Relaxed structures: Fm-3m Au(111) on F-43m ErNiSb(110)

15 cells of Au(111) on 4 of ErNiSb(110), with [10-1] along [1-10]; the film is strained by +1.4% and −0.7% in the plane and −0.5% along its normal. The learned potential PET-MAD placed the film on the substrate, for up to three pairs of terminations. DFT then relaxed up to 6 Å on each side of the interface, with the rest of the substrate held and the rest of the film rigid, and the same atoms of each slab alone.

The interface (Au75Er40Ni40Sb40), relaxed in r2SCAN+rVV10:
195
Lattice="-8.8411 0 0 -4.4206 -12.5032 0 0 0 46.08" pbc="T T F"
Sb -11.052 -12.442 6.959
Sb -6.631 -12.442 6.959
Er -11.054 -9.325 7.015
Er -6.634 -9.325 7.015
Sb -6.631 -6.19 6.959
Sb -2.211 -6.19 6.959
Er -6.634 -3.073 7.015
Er -2.213 -3.073 7.015
Ni -8.845 -11.008 7.212
Ni -4.424 -11.008 7.212
Ni -8.845 -4.757 7.212
Ni -4.424 -4.757 7.212
Sb -8.843 -9.364 9.261
Sb -4.423 -9.364 9.261
Ni -11.052 -7.841 9.28
Ni -6.631 -7.841 9.28
Er -8.841 -6.251 9.286
Er -4.42 -6.251 9.286
Sb -8.843 -3.113 9.261
Sb -4.423 -3.113 9.261
Ni -6.631 -1.589 9.28
Ni -2.211 -1.589 9.28
Er -4.42 0.001 9.286
Er 0 0.001 9.286
Ni -8.841 -10.94 11.525
Ni -4.421 -10.94 11.525
Er -11.051 -9.377 11.525
Er -6.631 -9.377 11.525
Sb -6.631 -6.252 11.525
Sb -2.21 -6.252 11.525
Ni -8.841 -4.689 11.525
Ni -4.421 -4.689 11.525
Er -6.631 -3.126 11.525
Er -2.21 -3.126 11.525
Sb -6.631 0 11.525
Sb -2.21 0 11.525
Sb -8.841 -9.377 13.735
Sb -4.421 -9.377 13.735
Ni -11.051 -7.814 13.735
Ni -6.631 -7.814 13.735
Er -8.841 -6.252 13.735
Er -4.421 -6.252 13.735
Sb -8.841 -3.126 13.735
Sb -4.421 -3.126 13.735
Ni -6.631 -1.563 13.735
Ni -2.21 -1.563 13.735
Er -4.421 0 13.735
Er 0 0 13.735
Ni -8.841 -10.94 15.945
Ni -4.421 -10.94 15.945
Er -11.051 -9.377 15.945
Er -6.631 -9.377 15.945
Sb -6.631 -6.252 15.945
Sb -2.21 -6.252 15.945
Ni -8.841 -4.689 15.945
Ni -4.421 -4.689 15.945
Er -6.631 -3.126 15.945
Er -2.21 -3.126 15.945
Sb -6.631 0 15.945
Sb -2.21 0 15.945
Sb -8.841 -9.377 18.156
Sb -4.421 -9.377 18.156
Ni -11.051 -7.814 18.156
Ni -6.631 -7.814 18.156
Er -8.841 -6.252 18.156
Er -4.421 -6.252 18.156
Sb -8.841 -3.126 18.156
Sb -4.421 -3.126 18.156
Ni -6.631 -1.563 18.156
Ni -2.21 -1.563 18.156
Er -4.421 0 18.156
Er 0 0 18.156
Ni -8.841 -10.94 20.366
Ni -4.421 -10.94 20.366
Er -11.051 -9.377 20.366
Er -6.631 -9.377 20.366
Sb -6.631 -6.252 20.366
Sb -2.21 -6.252 20.366
Ni -8.841 -4.689 20.366
Ni -4.421 -4.689 20.366
Er -6.631 -3.126 20.366
Er -2.21 -3.126 20.366
Sb -6.631 0 20.366
Sb -2.21 0 20.366
Sb -8.852 -9.378 22.566
Sb -4.411 -9.378 22.566
Ni -11.051 -7.812 22.586
Ni -6.631 -7.8 22.555
Er -8.854 -6.253 22.592
Er -4.408 -6.253 22.593
Sb -8.854 -3.126 22.578
Sb -4.406 -3.126 22.578
Ni -6.63 -1.556 22.56
Ni -2.21 -1.566 22.595
Er -8.841 -0.006 22.591
Er -4.419 -0.006 22.592
Er -6.635 -9.405 24.715
Er -6.629 -3.126 24.746
Sb -11.052 -12.479 24.812
Ni -8.846 -10.959 24.793
Ni -4.417 -10.956 24.787
Er -11.053 -9.366 24.798
Sb -6.633 -6.251 24.78
Ni -8.845 -4.706 24.781
Ni -4.416 -4.705 24.783
Er -2.209 -3.12 24.84
Sb -2.209 -0.009 24.839
Sb -2.209 -6.24 24.878
Ni -6.639 -7.864 26.845
Ni -6.627 -1.571 26.827
Sb -8.838 -9.261 26.864
Sb -4.439 -9.259 26.852
Sb -8.779 -3.052 26.95
Sb -4.477 -3.055 26.954
Er -8.821 -12.464 27.088
Er -4.435 -12.453 27.086
Ni -11.054 -7.829 27.099
Er -8.76 -6.175 27.083
Er -4.504 -6.184 27.077
Ni -2.201 -1.554 27.089
Au -6.604 -12.014 29.177
Au -10.99 -9.516 29.204
Au -6.598 -6.861 29.285
Au -8.006 -9.516 29.435
Au -2.166 -4.558 29.436
Au -8.091 -4.392 29.366
Au -5.093 -4.413 29.371
Au -6.577 -1.82 29.437
Au -5.108 -9.567 29.451
Au -3.61 -1.931 29.458
Au -0.722 -1.909 29.462
Au -9.592 -7.031 29.595
Au -3.57 -7.04 29.562
Au -12.407 -11.925 29.671
Au -9.557 -11.899 29.7
Au -6.582 -8.623 31.763
Au -8.049 -6.151 31.821
Au -5.12 -6.148 31.805
Au -9.541 -3.678 31.827
Au -6.59 -3.673 31.78
Au -3.638 -3.669 31.827
Au -2.168 -1.173 31.844
Au -7.995 -11.153 31.877
Au -5.155 -11.169 31.867
Au -9.514 -8.687 31.872
Au -3.653 -8.683 31.862
Au -11.013 -6.156 31.928
Au -8.077 -1.211 31.898
Au -5.096 -1.204 31.903
Au -11.006 -11.098 31.957
Au -12.483 -10.364 34.211
Au -9.536 -10.364 34.211
Au -6.589 -10.364 34.211
Au -11.009 -7.864 34.211
Au -8.062 -7.864 34.211
Au -5.115 -7.864 34.211
Au -9.536 -5.363 34.211
Au -6.589 -5.363 34.211
Au -3.642 -5.363 34.211
Au -8.062 -2.862 34.211
Au -5.115 -2.862 34.211
Au -2.168 -2.862 34.211
Au -6.589 -0.362 34.211
Au -3.642 -0.362 34.211
Au -0.695 -0.362 34.211
Au -12.481 -12.04 36.569
Au -9.534 -12.04 36.569
Au -6.587 -12.04 36.569
Au -11.008 -9.539 36.569
Au -8.061 -9.539 36.569
Au -5.114 -9.539 36.569
Au -9.534 -7.038 36.569
Au -6.587 -7.038 36.569
Au -3.64 -7.038 36.569
Au -8.061 -4.538 36.569
Au -5.114 -4.538 36.569
Au -2.167 -4.538 36.569
Au -9.534 -2.037 36.569
Au -6.587 -2.037 36.569
Au -3.64 -2.037 36.569
Au -11.006 -11.207 38.982
Au -8.059 -11.207 38.982
Au -5.112 -11.207 38.982
Au -9.532 -8.706 38.982
Au -6.585 -8.706 38.982
Au -3.638 -8.706 38.982
Au -11.006 -6.206 38.982
Au -8.059 -6.206 38.982
Au -5.112 -6.206 38.982
Au -9.532 -3.705 38.982
Au -6.585 -3.705 38.982
Au -3.638 -3.705 38.982
Au -8.059 -1.204 38.982
Au -5.112 -1.204 38.982
Au -2.165 -1.204 38.982

The strained slab of Fm-3m Au(111) alone (Au75), relaxed in r2SCAN+rVV10:
75
Lattice="-8.8411 0 0 -4.4206 -12.5032 0 0 0 23.04" pbc="T T F"
Au -12.446 -11.979 6.822
Au -9.499 -11.979 6.822
Au -6.552 -11.979 6.822
Au -10.973 -9.478 6.822
Au -8.026 -9.478 6.822
Au -5.079 -9.478 6.822
Au -9.499 -6.978 6.822
Au -6.552 -6.977 6.822
Au -3.605 -6.977 6.822
Au -8.025 -4.477 6.822
Au -5.078 -4.477 6.822
Au -2.131 -4.477 6.822
Au -9.499 -1.976 6.822
Au -6.552 -1.976 6.822
Au -3.605 -1.976 6.822
Au -10.985 -11.161 9.187
Au -8.038 -11.161 9.188
Au -5.091 -11.161 9.188
Au -9.511 -8.661 9.187
Au -6.564 -8.661 9.188
Au -3.617 -8.661 9.187
Au -10.985 -6.16 9.188
Au -8.038 -6.16 9.188
Au -5.091 -6.16 9.188
Au -9.511 -3.659 9.187
Au -6.564 -3.659 9.188
Au -3.617 -3.659 9.187
Au -8.038 -1.159 9.187
Au -5.091 -1.159 9.187
Au -2.144 -1.158 9.187
Au -12.473 -10.338 11.527
Au -9.526 -10.338 11.527
Au -6.579 -10.338 11.527
Au -11 -7.837 11.527
Au -8.053 -7.837 11.527
Au -5.106 -7.837 11.527
Au -9.526 -5.337 11.527
Au -6.579 -5.337 11.527
Au -3.632 -5.337 11.527
Au -8.053 -2.836 11.527
Au -5.106 -2.836 11.527
Au -2.159 -2.836 11.527
Au -6.579 -0.335 11.527
Au -3.632 -0.335 11.527
Au -0.685 -0.335 11.527
Au -12.472 -12.013 13.885
Au -9.525 -12.013 13.885
Au -6.578 -12.013 13.885
Au -10.998 -9.513 13.885
Au -8.051 -9.513 13.885
Au -5.104 -9.513 13.885
Au -9.525 -7.012 13.885
Au -6.578 -7.012 13.885
Au -3.631 -7.012 13.885
Au -8.051 -4.511 13.885
Au -5.104 -4.511 13.885
Au -2.157 -4.511 13.885
Au -9.525 -2.011 13.885
Au -6.578 -2.011 13.885
Au -3.631 -2.011 13.885
Au -10.996 -11.181 16.298
Au -8.049 -11.181 16.298
Au -5.102 -11.181 16.298
Au -9.523 -8.68 16.298
Au -6.576 -8.68 16.298
Au -3.629 -8.68 16.298
Au -10.996 -6.179 16.298
Au -8.049 -6.179 16.298
Au -5.102 -6.179 16.298
Au -9.523 -3.679 16.298
Au -6.576 -3.679 16.298
Au -3.629 -3.679 16.298
Au -8.049 -1.178 16.298
Au -5.102 -1.178 16.298
Au -2.155 -1.178 16.298
